Relaxed structures from a DFT study of an adatom of Te on free-standing monolayer 2H-WS2

They can include metastable forms and reference structures, such as a clean host or a free molecule. Learned potentials proposed many of the starting structures, and made any amorphous part.

A slab (S72TeW36), relaxed in HSE06:
109
Lattice="18.9535 0 0 -9.4768 16.4142 0 0 0 19" pbc="T T F"
S 0.001 1.832 6.781
S 3.158 1.823 6.787
S 6.318 1.823 6.785
S 9.477 1.823 6.785
S 12.637 1.823 6.786
S 15.793 1.83 6.781
S -1.58 4.559 6.79
S 1.579 4.562 6.787
S 4.738 4.56 6.785
S 7.897 4.559 6.785
S 11.056 4.56 6.785
S 14.215 4.562 6.786
S -3.159 7.295 6.789
S -0.001 7.296 6.789
S 3.158 7.296 6.787
S 6.317 7.295 6.785
S 9.477 7.295 6.785
S 12.636 7.296 6.787
S -4.738 10.031 6.789
S -1.58 10.031 6.79
S 1.579 10.031 6.789
S 4.735 10.03 6.786
S 7.897 10.032 6.786
S 11.058 10.029 6.786
S -6.319 12.767 6.79
S -3.159 12.765 6.789
S 0 12.766 6.789
S 3.16 12.767 6.79
S 6.311 12.762 6.781
S 9.482 12.761 6.781
S -7.89 15.499 6.781
S -4.736 15.501 6.787
S -1.58 15.501 6.787
S 1.577 15.5 6.786
S 4.731 15.499 6.781
S 7.897 15.502 6.811
W 0.025 0.014 8.342
W 6.319 0 8.345
W 9.476 0 8.344
W 15.77 0.013 8.342
W 1.578 2.739 8.344
W 4.739 2.736 8.343
W 7.897 2.736 8.343
W 11.056 2.736 8.343
W 14.217 2.738 8.344
W 17.373 2.732 8.346
W -3.16 5.472 8.346
W 0 5.472 8.346
W 3.16 5.472 8.345
W 6.318 5.471 8.343
W 9.477 5.471 8.343
W 12.635 5.471 8.344
W -4.738 8.207 8.346
W -1.58 8.207 8.347
W 1.579 8.207 8.346
W 4.738 8.206 8.344
W 7.897 8.207 8.343
W 11.056 8.206 8.344
W -6.318 10.942 8.346
W -3.159 10.942 8.347
W 0 10.943 8.347
W 3.159 10.942 8.346
W 6.314 10.943 8.343
W 9.48 10.943 8.344
W -4.738 13.678 8.346
W -1.58 13.678 8.346
W 1.579 13.679 8.346
W 4.742 13.681 8.346
W 7.897 13.651 8.342
W 11.052 13.679 8.346
W -6.316 16.412 8.344
W 3.157 16.41 8.343
S 0.004 1.827 9.905
S 3.16 1.824 9.902
S 6.319 1.825 9.902
S 9.477 1.824 9.901
S 12.635 1.823 9.901
S 15.79 1.825 9.906
S -1.58 4.557 9.903
S 1.581 4.561 9.904
S 4.74 4.56 9.902
S 7.897 4.559 9.901
S 11.055 4.559 9.901
S 14.214 4.56 9.904
S -3.159 7.295 9.905
S 0 7.295 9.905
S 3.16 7.295 9.903
S 6.318 7.295 9.901
S 9.476 7.295 9.901
S 12.635 7.295 9.903
S -4.739 10.031 9.905
S -1.58 10.031 9.905
S 1.58 10.031 9.905
S 4.738 10.029 9.903
S 7.897 10.03 9.901
S 11.056 10.029 9.903
S -6.32 12.767 9.903
S -3.159 12.766 9.905
S 0 12.767 9.905
S 3.161 12.768 9.903
S 6.319 12.762 9.906
S 9.476 12.762 9.906
S -7.893 15.504 9.905
S -4.736 15.502 9.903
S -1.579 15.503 9.903
S 1.578 15.502 9.903
S 4.735 15.505 9.907
S 7.899 15.503 9.876
Te 7.915 15.509 12.219

A slab (S72TeW36, charge -1, net moment 1 μB), relaxed in HSE06:
109
Lattice="18.9535 0 0 -9.4768 16.4142 0 0 0 19" pbc="T T F"
S -0.002 1.817 6.698
S 3.159 1.823 6.699
S 6.318 1.823 6.7
S 9.477 1.823 6.7
S 12.636 1.823 6.699
S 15.797 1.817 6.698
S -1.579 4.554 6.702
S 1.578 4.558 6.7
S 4.738 4.559 6.7
S 7.898 4.559 6.7
S 11.057 4.559 6.7
S 14.217 4.558 6.7
S -3.158 7.294 6.702
S 0 7.294 6.702
S 3.158 7.295 6.701
S 6.318 7.296 6.7
S 9.478 7.296 6.7
S 12.637 7.296 6.701
S -4.739 10.032 6.702
S -1.579 10.031 6.703
S 1.58 10.031 6.702
S 4.739 10.033 6.7
S 7.898 10.031 6.699
S 11.056 10.033 6.7
S -6.323 12.769 6.702
S -3.16 12.766 6.702
S 0.001 12.766 6.702
S 3.164 12.769 6.702
S 6.324 12.771 6.698
S 9.471 12.771 6.698
S -7.904 15.504 6.698
S -4.741 15.501 6.7
S -1.579 15.501 6.701
S 1.582 15.501 6.7
S 4.745 15.504 6.698
S 7.897 15.503 6.659
W 3.158 0.002 8.256
W 6.317 -0.001 8.258
W 9.478 -0.001 8.258
W 12.638 0.002 8.256
W 1.581 2.733 8.256
W 4.738 2.735 8.257
W 7.898 2.735 8.257
W 11.057 2.735 8.256
W 14.214 2.733 8.256
W 17.374 2.727 8.258
W -3.158 5.469 8.259
W -0.001 5.468 8.259
W 3.157 5.471 8.258
W 6.318 5.471 8.258
W 9.478 5.471 8.257
W 12.638 5.47 8.258
W -4.738 8.207 8.259
W -1.579 8.206 8.26
W 1.58 8.207 8.259
W 4.738 8.209 8.258
W 7.898 8.208 8.257
W 11.057 8.209 8.258
W -6.319 10.945 8.259
W -3.159 10.943 8.26
W 0.001 10.943 8.26
W 3.161 10.945 8.259
W 6.321 10.942 8.256
W 9.474 10.943 8.256
W -4.741 13.679 8.259
W -1.579 13.678 8.259
W 1.583 13.679 8.259
W 4.746 13.682 8.258
W 7.897 13.709 8.253
W 11.049 13.682 8.258
W 6.344 16.399 8.253
W 9.451 16.399 8.253
S -0.002 1.812 9.819
S 3.158 1.823 9.815
S 6.317 1.823 9.815
S 9.478 1.823 9.815
S 12.637 1.823 9.815
S 15.797 1.813 9.819
S -1.579 4.552 9.816
S 1.578 4.555 9.816
S 4.738 4.558 9.815
S 7.898 4.559 9.815
S 11.057 4.558 9.815
S 14.217 4.555 9.816
S -3.159 7.293 9.817
S 0 7.293 9.817
S 3.16 7.295 9.816
S 6.319 7.296 9.815
S 9.477 7.296 9.815
S 12.636 7.295 9.816
S -4.74 10.032 9.817
S -1.579 10.031 9.817
S 1.581 10.032 9.817
S 4.741 10.034 9.816
S 7.897 10.032 9.815
S 11.054 10.034 9.816
S -6.324 12.77 9.816
S -3.16 12.767 9.817
S 0.002 12.767 9.817
S 3.166 12.77 9.816
S 6.327 12.774 9.819
S 9.469 12.774 9.819
S -7.908 15.506 9.819
S -4.743 15.503 9.816
S -1.579 15.502 9.816
S 1.584 15.503 9.816
S 4.749 15.506 9.819
S 7.896 15.504 9.858
Te 7.883 15.521 12.341

A slab (S72TeW36, charge -1, net moment 1 μB), relaxed in HSE06:
109
Lattice="18.9535 0 0 -9.4768 16.4142 0 0 0 19" pbc="T T F"
S -0.001 1.832 6.776
S 3.16 1.829 6.78
S 6.317 1.822 6.781
S 9.477 1.824 6.779
S 12.635 1.823 6.778
S 15.796 1.822 6.782
S -1.58 4.562 6.781
S 1.58 4.557 6.785
S 4.738 4.562 6.782
S 7.896 4.56 6.779
S 11.056 4.559 6.778
S 14.215 4.56 6.778
S -3.157 7.295 6.78
S 0.001 7.296 6.782
S 3.158 7.295 6.782
S 6.318 7.295 6.781
S 9.477 7.296 6.779
S 12.635 7.296 6.779
S -4.736 10.031 6.781
S -1.579 10.031 6.782
S 1.58 10.03 6.782
S 4.739 10.032 6.782
S 7.894 10.03 6.782
S 11.057 10.032 6.782
S -6.313 12.762 6.777
S -3.159 12.766 6.785
S 0.001 12.766 6.782
S 3.158 12.766 6.782
S 6.32 12.767 6.785
S 9.473 12.763 6.779
S -7.897 15.501 6.812
S -4.732 15.5 6.778
S -1.579 15.501 6.781
S 1.58 15.5 6.78
S 4.736 15.502 6.781
S 7.89 15.5 6.777
W 3.185 0.011 8.34
W 9.478 -0.001 8.335
W 12.634 0.001 8.335
W 18.926 0.016 8.336
W -1.576 2.738 8.336
W 1.578 2.732 8.34
W 4.739 2.739 8.337
W 7.897 2.736 8.335
W 11.057 2.736 8.333
W 14.214 2.737 8.334
W -3.161 5.473 8.335
W 0 5.472 8.337
W 3.158 5.473 8.338
W 6.319 5.471 8.336
W 9.477 5.472 8.334
W 12.636 5.471 8.333
W -4.737 8.206 8.335
W -1.58 8.207 8.337
W 1.58 8.207 8.338
W 4.738 8.208 8.337
W 7.898 8.206 8.336
W 11.056 8.207 8.334
W -6.315 10.943 8.337
W -3.158 10.94 8.338
W 0 10.943 8.338
W 3.159 10.942 8.338
W 6.317 10.943 8.338
W 9.473 10.941 8.337
W 11.06 13.648 8.339
W -4.742 13.68 8.339
W -1.577 13.679 8.338
W 1.58 13.678 8.337
W 4.738 13.679 8.338
W 7.9 13.681 8.34
W -3.157 16.412 8.337
W 6.316 16.409 8.336
S -0.005 1.828 9.897
S 3.163 1.827 9.896
S 6.32 1.824 9.891
S 9.478 1.825 9.889
S 12.635 1.825 9.89
S 15.794 1.824 9.889
S -1.583 4.562 9.891
S 1.579 4.558 9.893
S 4.74 4.563 9.892
S 7.898 4.559 9.89
S 11.057 4.559 9.889
S 14.214 4.56 9.89
S -3.159 7.294 9.891
S 0 7.296 9.893
S 3.158 7.296 9.894
S 6.319 7.294 9.891
S 9.478 7.295 9.89
S 12.634 7.294 9.89
S -4.737 10.029 9.892
S -1.579 10.03 9.893
S 1.58 10.03 9.893
S 4.738 10.031 9.894
S 7.895 10.029 9.893
S 11.057 10.028 9.891
S -6.316 12.76 9.899
S -3.159 12.766 9.892
S 0.001 12.767 9.893
S 3.158 12.766 9.893
S 6.319 12.767 9.893
S 9.476 12.762 9.897
S -7.895 15.501 9.866
S -4.731 15.504 9.898
S -1.577 15.502 9.892
S 1.58 15.502 9.891
S 4.735 15.504 9.892
S 7.891 15.505 9.897
Te -7.891 15.499 12.224

A slab (S72TeW36, charge -2), relaxed in HSE06:
109
Lattice="18.9535 0 0 -9.4768 16.4142 0 0 0 19" pbc="T T F"
S 7.898 15.502 6.57
S -0.004 1.794 6.689
S 3.161 1.825 6.672
S 6.317 1.822 6.671
S 9.477 1.822 6.671
S 12.634 1.825 6.672
S 15.798 1.793 6.69
S -1.58 4.541 6.677
S 1.575 4.552 6.672
S 4.737 4.56 6.671
S 7.897 4.559 6.671
S 11.058 4.56 6.671
S 14.219 4.553 6.672
S -3.158 7.291 6.674
S -0.001 7.291 6.673
S 3.158 7.296 6.672
S 6.317 7.296 6.671
S 9.478 7.296 6.671
S 12.637 7.296 6.671
S -4.742 10.033 6.674
S -1.579 10.031 6.672
S 1.583 10.034 6.674
S 4.742 10.038 6.672
S 7.897 10.028 6.673
S 11.052 10.038 6.672
S -6.334 12.775 6.677
S -3.163 12.768 6.673
S 0.004 12.768 6.674
S 3.175 12.775 6.677
S 6.342 12.784 6.69
S 9.452 12.784 6.69
S -7.924 15.514 6.689
S -4.747 15.502 6.672
S -1.579 15.501 6.671
S 1.588 15.502 6.672
S 4.766 15.515 6.689
W 3.162 0.012 8.233
W 12.632 0.012 8.233
W 1.591 2.732 8.233
W 4.739 2.736 8.228
W 7.897 2.735 8.227
W 11.055 2.736 8.228
W 14.203 2.733 8.233
W 17.374 2.722 8.239
W -3.156 5.465 8.232
W -0.003 5.465 8.232
W 3.155 5.47 8.229
W 6.317 5.472 8.228
W 9.478 5.472 8.228
W 12.64 5.471 8.229
W -4.738 8.207 8.229
W -1.579 8.206 8.229
W 1.579 8.207 8.229
W 4.737 8.211 8.229
W 7.897 8.206 8.229
W 11.058 8.211 8.229
W -6.322 10.948 8.232
W -3.16 10.943 8.229
W 0.001 10.943 8.229
W 3.163 10.948 8.232
W 6.327 10.933 8.233
W 9.468 10.933 8.233
W -4.745 13.679 8.232
W -1.579 13.678 8.229
W 1.587 13.679 8.232
W 4.751 13.685 8.239
W 11.044 13.685 8.239
W 7.897 13.783 8.246
W -3.162 16.411 8.229
W 0.003 16.411 8.229
W 6.409 16.361 8.246
W 9.387 16.362 8.246
S 0 1.806 9.799
S 3.164 1.826 9.791
S 6.318 1.823 9.786
S 9.476 1.823 9.786
S 12.631 1.827 9.791
S 15.794 1.806 9.799
S -1.579 4.548 9.792
S 1.578 4.555 9.791
S 4.738 4.56 9.786
S 7.897 4.559 9.784
S 11.056 4.56 9.786
S 14.217 4.555 9.791
S -3.158 7.293 9.786
S -0.001 7.292 9.786
S 3.158 7.295 9.786
S 6.317 7.295 9.786
S 9.477 7.295 9.786
S 12.636 7.295 9.786
S -4.74 10.032 9.786
S -1.579 10.031 9.786
S 1.581 10.032 9.786
S 4.741 10.034 9.791
S 7.897 10.025 9.791
S 11.054 10.034 9.791
S -6.328 12.772 9.792
S -3.161 12.767 9.786
S 0.002 12.767 9.786
S 3.169 12.772 9.792
S 6.333 12.775 9.799
S 9.461 12.775 9.799
S -7.912 15.511 9.799
S -4.743 15.503 9.791
S -1.579 15.502 9.786
S 1.584 15.503 9.791
S 4.754 15.511 9.799
S 7.898 15.503 9.933
Te 7.902 15.51 12.43

A slab (S72TeW36, charge -2), relaxed in HSE06:
109
Lattice="18.9535 0 0 -9.4768 16.4142 0 0 0 19" pbc="T T F"
S 7.898 15.502 6.569
S -0.003 1.793 6.688
S 3.161 1.824 6.672
S 6.318 1.822 6.67
S 9.478 1.822 6.67
S 12.634 1.825 6.672
S 15.798 1.793 6.688
S -1.579 4.541 6.676
S 1.576 4.552 6.671
S 4.737 4.559 6.67
S 7.898 4.559 6.671
S 11.058 4.56 6.671
S 14.22 4.552 6.671
S -3.158 7.291 6.673
S 0 7.291 6.673
S 3.158 7.295 6.671
S 6.317 7.296 6.671
S 9.478 7.296 6.671
S 12.637 7.295 6.671
S -4.741 10.033 6.673
S -1.579 10.03 6.672
S 1.583 10.033 6.673
S 4.743 10.038 6.672
S 7.898 10.028 6.672
S 11.053 10.037 6.672
S -6.333 12.775 6.676
S -3.162 12.767 6.673
S 0.004 12.767 6.673
S 3.175 12.775 6.676
S 6.343 12.784 6.688
S 9.453 12.784 6.688
S -7.924 15.514 6.688
S -4.746 15.501 6.671
S -1.579 15.5 6.671
S 1.588 15.502 6.671
S 4.766 15.514 6.688
W 3.163 0.012 8.232
W 12.633 0.012 8.232
W 1.592 2.732 8.232
W 4.739 2.735 8.228
W 7.898 2.734 8.227
W 11.056 2.736 8.228
W 14.203 2.732 8.232
W 17.374 2.721 8.238
W -3.155 5.464 8.231
W -0.002 5.464 8.231
W 3.155 5.47 8.228
W 6.317 5.471 8.227
W 9.478 5.471 8.227
W 12.64 5.47 8.228
W -4.738 8.207 8.229
W -1.579 8.206 8.229
W 1.58 8.207 8.228
W 4.737 8.21 8.228
W 7.898 8.206 8.228
W 11.058 8.21 8.228
W -6.321 10.948 8.231
W -3.159 10.943 8.229
W 0.001 10.943 8.229
W 3.164 10.948 8.231
W 6.327 10.933 8.232
W 9.469 10.933 8.232
W -4.745 13.679 8.231
W -1.579 13.678 8.228
W 1.587 13.679 8.231
W 4.751 13.685 8.238
W 11.045 13.685 8.238
W 7.898 13.783 8.245
W -3.161 16.411 8.228
W 0.003 16.411 8.228
W 6.409 16.361 8.245
W 9.387 16.361 8.245
S 0.001 1.805 9.798
S 3.164 1.826 9.79
S 6.319 1.823 9.785
S 9.477 1.823 9.786
S 12.631 1.826 9.79
S 15.795 1.805 9.797
S -1.579 4.547 9.791
S 1.578 4.555 9.79
S 4.739 4.559 9.785
S 7.898 4.559 9.784
S 11.057 4.559 9.786
S 14.218 4.555 9.79
S -3.158 7.292 9.786
S 0 7.292 9.786
S 3.159 7.295 9.785
S 6.318 7.295 9.785
S 9.478 7.295 9.786
S 12.637 7.295 9.785
S -4.74 10.032 9.786
S -1.579 10.03 9.786
S 1.582 10.032 9.786
S 4.742 10.034 9.79
S 7.898 10.025 9.79
S 11.054 10.034 9.79
S -6.327 12.772 9.791
S -3.161 12.767 9.786
S 0.003 12.767 9.786
S 3.169 12.772 9.791
S 6.334 12.775 9.798
S 9.462 12.775 9.797
S -7.912 15.511 9.797
S -4.743 15.502 9.79
S -1.579 15.501 9.785
S 1.585 15.502 9.79
S 4.754 15.511 9.798
S 7.898 15.502 9.933
Te 7.899 15.502 12.431

A slab (S72TeW36, charge +1, net moment 1 μB), relaxed in rev-vdW-DF2:
109
Lattice="19.0394 0 0 -9.5197 16.4886 0 0 0 19" pbc="T T F"
S -0.006 1.839 6.758
S 3.179 1.84 6.757
S 6.349 1.831 6.766
S 9.521 1.832 6.766
S 12.692 1.832 6.766
S 15.864 1.831 6.767
S -1.588 4.583 6.764
S 1.587 4.578 6.768
S 4.761 4.583 6.764
S 7.935 4.58 6.764
S 11.107 4.578 6.763
S 14.278 4.58 6.764
S -3.173 7.327 6.764
S -0.001 7.33 6.765
S 3.174 7.33 6.765
S 6.346 7.327 6.764
S 9.519 7.326 6.763
S 12.694 7.326 6.763
S -4.759 10.074 6.765
S -1.586 10.078 6.767
S 1.587 10.076 6.768
S 4.758 10.078 6.767
S 7.932 10.074 6.765
S 11.107 10.071 6.76
S -6.336 12.817 6.758
S -3.173 12.825 6.771
S -0.001 12.826 6.77
S 3.174 12.826 6.769
S 6.346 12.825 6.771
S 9.509 12.817 6.758
S -7.933 15.572 6.791
S -4.754 15.573 6.764
S -1.583 15.574 6.768
S 1.587 15.571 6.768
S 4.756 15.573 6.768
S 7.928 15.573 6.764
W 3.199 0.023 8.339
W 9.522 0.002 8.344
W 12.691 0.002 8.344
W 19.014 0.022 8.34
W 1.587 2.74 8.341
W 7.934 2.749 8.341
W 11.106 2.748 8.341
W 14.278 2.749 8.342
W -1.588 2.752 8.341
W 4.762 2.752 8.341
W -0.001 5.498 8.341
W 3.175 5.498 8.341
W 6.349 5.496 8.34
W 9.522 5.495 8.34
W 12.691 5.495 8.34
W 15.864 5.496 8.341
W -4.76 8.243 8.34
W -1.588 8.244 8.342
W 1.586 8.243 8.342
W 4.762 8.244 8.342
W 7.933 8.243 8.34
W 11.106 8.241 8.338
W -3.173 10.991 8.344
W 0.001 10.993 8.344
W 3.173 10.993 8.344
W 6.346 10.99 8.344
W 9.521 10.987 8.339
W 12.691 10.987 8.339
W -4.763 13.743 8.347
W -1.587 13.743 8.346
W 1.587 13.74 8.346
W 4.761 13.743 8.346
W 7.937 13.744 8.346
W 11.106 13.699 8.333
W -3.168 16.487 8.344
W 6.342 16.486 8.344
S -0.007 1.84 9.921
S 3.18 1.84 9.921
S 6.35 1.834 9.918
S 9.52 1.834 9.919
S 12.692 1.834 9.919
S 15.863 1.834 9.918
S -1.588 4.584 9.917
S 1.587 4.577 9.915
S 4.761 4.584 9.917
S 7.935 4.581 9.917
S 11.106 4.579 9.918
S 14.277 4.581 9.917
S -3.174 7.327 9.918
S -0.001 7.328 9.918
S 3.174 7.329 9.918
S 6.348 7.327 9.917
S 9.52 7.326 9.915
S 12.693 7.326 9.916
S -4.762 10.073 9.917
S -1.586 10.076 9.92
S 1.587 10.074 9.92
S 4.759 10.075 9.92
S 7.935 10.073 9.916
S 11.106 10.069 9.917
S -6.345 12.814 9.92
S -3.174 12.823 9.921
S -0.001 12.825 9.922
S 3.174 12.825 9.921
S 6.348 12.823 9.921
S 9.518 12.814 9.92
S -7.931 15.551 9.863
S -4.755 15.576 9.924
S -1.582 15.575 9.922
S 1.587 15.573 9.921
S 4.755 15.574 9.922
S 7.928 15.576 9.924
Te -7.925 15.499 12.243

A slab (S72TeW36), relaxed in rev-vdW-DF2:
109
Lattice="19.0394 0 0 -9.5197 16.4886 0 0 0 19" pbc="T T F"
S -0.002 1.843 6.763
S 3.176 1.843 6.762
S 6.347 1.832 6.775
S 9.521 1.831 6.776
S 12.694 1.832 6.776
S 15.867 1.833 6.775
S -1.587 4.585 6.776
S 1.586 4.582 6.778
S 4.76 4.584 6.775
S 7.933 4.58 6.776
S 11.107 4.58 6.776
S 14.28 4.581 6.776
S -3.172 7.33 6.778
S 0 7.33 6.779
S 3.173 7.33 6.779
S 6.345 7.328 6.778
S 9.519 7.327 6.775
S 12.693 7.328 6.776
S -4.757 10.074 6.775
S -1.586 10.077 6.78
S 1.586 10.077 6.781
S 4.758 10.076 6.779
S 7.929 10.073 6.775
S 11.106 10.076 6.774
S -6.338 12.816 6.762
S -3.173 12.824 6.779
S 0.001 12.824 6.78
S 3.173 12.824 6.779
S 6.346 12.824 6.778
S 9.511 12.816 6.762
S -7.933 15.572 6.789
S -4.75 15.569 6.762
S -1.583 15.571 6.776
S 1.587 15.571 6.778
S 4.757 15.571 6.776
S 7.924 15.569 6.763
W 3.2 0.016 8.336
W 19.014 0.015 8.337
W 1.587 2.743 8.348
W -1.584 2.751 8.348
W 4.758 2.751 8.348
W 11.106 8.243 8.35
W -6.343 10.993 8.347
W 9.515 10.993 8.347
W -4.766 13.743 8.347
W 7.939 13.743 8.348
W 11.106 13.709 8.336
W -3.172 16.485 8.348
W 6.346 16.486 8.348
W 9.521 0 8.352
W 12.694 0 8.352
W 7.934 2.748 8.35
W 11.107 2.748 8.351
W 14.28 2.748 8.351
W -3.174 5.497 8.352
W -0.001 5.497 8.353
W 3.174 5.497 8.353
W 6.347 5.496 8.352
W 9.52 5.495 8.351
W 12.693 5.496 8.351
W -4.761 8.244 8.352
W -1.587 8.245 8.355
W 1.586 8.244 8.356
W 4.76 8.245 8.354
W 7.933 8.243 8.352
W -3.174 10.992 8.353
W 0 10.993 8.356
W 3.174 10.993 8.356
W 6.347 10.991 8.353
W -1.586 13.741 8.353
W 1.587 13.74 8.355
W 4.76 13.741 8.353
S -0.002 1.83 9.925
S 3.176 1.829 9.925
S 6.345 1.831 9.923
S 9.52 1.833 9.927
S 12.694 1.833 9.927
S 15.868 1.832 9.924
S -1.587 4.58 9.927
S 1.587 4.575 9.926
S 4.761 4.579 9.927
S 7.934 4.579 9.927
S 11.107 4.58 9.927
S 14.279 4.58 9.927
S -3.175 7.329 9.928
S -0.001 7.328 9.93
S 3.173 7.327 9.93
S 6.347 7.327 9.928
S 9.52 7.327 9.926
S 12.692 7.328 9.927
S -4.762 10.076 9.927
S -1.588 10.078 9.931
S 1.587 10.077 9.931
S 4.761 10.077 9.93
S 7.934 10.075 9.927
S 11.106 10.077 9.923
S -6.352 12.823 9.925
S -3.179 12.828 9.926
S -0.001 12.826 9.931
S 3.174 12.826 9.931
S 6.352 12.827 9.926
S 9.524 12.823 9.924
S -7.932 15.571 9.882
S -4.762 15.577 9.925
S -1.587 15.574 9.927
S 1.587 15.574 9.929
S 4.761 15.574 9.927
S 7.935 15.576 9.925
Te -7.934 15.572 12.238

A slab (S72TeW36, charge -1, net moment 1 μB), relaxed in rev-vdW-DF2:
109
Lattice="19.0394 0 0 -9.5197 16.4886 0 0 0 19" pbc="T T F"
S 7.933 15.572 6.646
S -0.001 1.829 6.684
S 3.173 1.832 6.691
S 6.346 1.831 6.694
S 9.52 1.831 6.694
S 12.693 1.832 6.692
S 15.867 1.829 6.684
S -1.587 4.576 6.694
S 1.585 4.58 6.693
S 4.759 4.58 6.694
S 7.933 4.58 6.695
S 11.107 4.58 6.694
S 14.281 4.58 6.693
S -3.173 7.328 6.696
S 0 7.328 6.696
S 3.172 7.329 6.695
S 6.346 7.329 6.694
S 9.52 7.329 6.694
S 12.694 7.329 6.696
S -4.76 10.077 6.696
S -1.587 10.076 6.697
S 1.587 10.077 6.696
S 4.759 10.078 6.693
S 7.933 10.076 6.692
S 11.107 10.077 6.693
S -6.35 12.826 6.695
S -3.174 12.824 6.696
S 0 12.824 6.696
S 3.177 12.826 6.695
S 6.348 12.826 6.684
S 9.518 12.826 6.684
S -7.936 15.573 6.684
S -4.761 15.571 6.692
S -1.587 15.571 6.695
S 1.587 15.571 6.693
S 4.763 15.573 6.684
W 3.171 0 8.264
W 6.345 -0.001 8.269
W 9.521 -0.001 8.269
W 12.695 0 8.265
W 1.586 2.746 8.264
W 4.759 2.747 8.267
W 7.933 2.747 8.269
W 11.108 2.747 8.268
W 14.28 2.746 8.265
W 17.453 2.738 8.265
W -3.172 5.494 8.27
W -0.001 5.494 8.269
W 3.172 5.495 8.269
W 6.346 5.496 8.269
W 9.52 5.496 8.269
W 12.695 5.495 8.269
W -4.759 8.244 8.271
W -1.587 8.244 8.272
W 1.586 8.244 8.271
W 4.76 8.246 8.269
W 7.933 8.245 8.268
W 11.107 8.246 8.269
W -6.348 10.994 8.27
W -3.173 10.992 8.272
W 0 10.992 8.272
W 3.175 10.994 8.27
W 6.348 10.994 8.265
W 9.518 10.994 8.265
W -4.762 13.741 8.27
W -1.587 13.74 8.271
W 1.589 13.741 8.27
W 4.769 13.745 8.265
W 11.098 13.745 8.265
W 7.933 13.763 8.253
W 6.367 16.477 8.253
W 9.499 16.477 8.253
S -0.003 1.818 9.843
S 3.17 1.83 9.841
S 6.345 1.832 9.844
S 9.521 1.832 9.844
S 12.696 1.83 9.841
S 15.869 1.818 9.843
S -1.587 4.569 9.842
S 1.584 4.575 9.844
S 4.759 4.578 9.844
S 7.933 4.58 9.844
S 11.107 4.578 9.844
S 14.282 4.575 9.844
S -3.173 7.326 9.846
S 0 7.326 9.846
S 3.174 7.328 9.845
S 6.347 7.329 9.844
S 9.519 7.329 9.844
S 12.693 7.328 9.845
S -4.762 10.078 9.846
S -1.587 10.076 9.847
S 1.588 10.077 9.846
S 4.763 10.081 9.844
S 7.933 10.08 9.842
S 11.103 10.081 9.844
S -6.355 12.83 9.843
S -3.175 12.825 9.846
S 0.002 12.825 9.846
S 3.182 12.83 9.843
S 6.357 12.834 9.844
S 9.509 12.834 9.844
S -7.947 15.577 9.843
S -4.765 15.573 9.844
S -1.587 15.573 9.845
S 1.592 15.573 9.844
S 4.774 15.577 9.844
S 7.933 15.573 9.865
Te 7.934 15.576 12.354

A slab (S72TeW36, charge -2), relaxed in rev-vdW-DF2:
109
Lattice="19.0394 0 0 -9.5197 16.4886 0 0 0 19" pbc="T T F"
S 7.934 15.573 6.546
S -0.003 1.811 6.649
S 3.172 1.832 6.641
S 6.345 1.831 6.639
S 9.521 1.831 6.639
S 12.694 1.832 6.642
S 15.869 1.811 6.649
S -1.586 4.565 6.645
S 1.582 4.575 6.641
S 4.758 4.58 6.639
S 7.933 4.58 6.638
S 11.108 4.58 6.639
S 14.284 4.576 6.64
S -3.172 7.326 6.642
S -0.001 7.325 6.642
S 3.172 7.329 6.64
S 6.346 7.33 6.638
S 9.52 7.33 6.638
S 12.695 7.329 6.64
S -4.762 10.078 6.642
S -1.586 10.076 6.64
S 1.589 10.078 6.642
S 4.762 10.083 6.64
S 7.933 10.078 6.64
S 11.105 10.083 6.639
S -6.359 12.832 6.645
S -3.176 12.825 6.642
S 0.003 12.826 6.642
S 3.187 12.833 6.645
S 6.364 12.839 6.648
S 9.503 12.839 6.648
S -7.953 15.581 6.648
S -4.766 15.571 6.64
S -1.586 15.571 6.64
S 1.593 15.571 6.64
S 4.78 15.581 6.649
W 3.174 0.006 8.217
W 12.692 0.007 8.217
W 1.592 2.745 8.217
W 4.759 2.748 8.214
W 7.933 2.748 8.213
W 11.107 2.748 8.214
W 14.274 2.746 8.217
W 17.453 2.733 8.222
W -3.17 5.491 8.218
W -0.003 5.491 8.218
W 3.17 5.495 8.215
W 6.346 5.497 8.213
W 9.52 5.497 8.213
W 12.697 5.495 8.214
W -4.759 8.245 8.215
W -1.586 8.245 8.216
W 1.586 8.245 8.215
W 4.759 8.248 8.214
W 7.933 8.246 8.213
W 11.107 8.248 8.214
W -6.349 10.998 8.217
W -3.173 10.992 8.216
W 0 10.993 8.216
W 3.176 10.998 8.217
W 6.352 10.989 8.216
W 9.515 10.989 8.216
W -4.766 13.741 8.217
W -1.586 13.74 8.215
W 1.593 13.741 8.217
W 4.773 13.749 8.221
W 11.093 13.748 8.221
W 7.934 13.824 8.219
W 6.419 16.447 8.219
W 9.448 16.447 8.219
W -3.176 16.486 8.215
W 0.003 16.486 8.215
S -0.002 1.812 9.801
S 3.174 1.832 9.792
S 6.346 1.833 9.789
S 9.521 1.833 9.79
S 12.692 1.833 9.792
S 15.868 1.812 9.801
S -1.586 4.568 9.794
S 1.584 4.576 9.794
S 4.76 4.579 9.789
S 7.933 4.581 9.787
S 11.106 4.58 9.789
S 14.282 4.576 9.794
S -3.173 7.327 9.791
S 0 7.327 9.791
S 3.173 7.329 9.789
S 6.348 7.329 9.789
S 9.519 7.329 9.789
S 12.693 7.329 9.789
S -4.761 10.078 9.79
S -1.586 10.077 9.791
S 1.588 10.078 9.79
S 4.763 10.081 9.793
S 7.933 10.076 9.791
S 11.104 10.081 9.793
S -6.357 12.831 9.793
S -3.175 12.825 9.79
S 0.002 12.825 9.79
S 3.185 12.831 9.793
S 6.363 12.837 9.8
S 9.504 12.836 9.8
S -7.951 15.581 9.801
S -4.765 15.573 9.794
S -1.587 15.573 9.789
S 1.592 15.573 9.794
S 4.778 15.581 9.801
S 7.935 15.572 9.899
Te 7.932 15.566 12.454
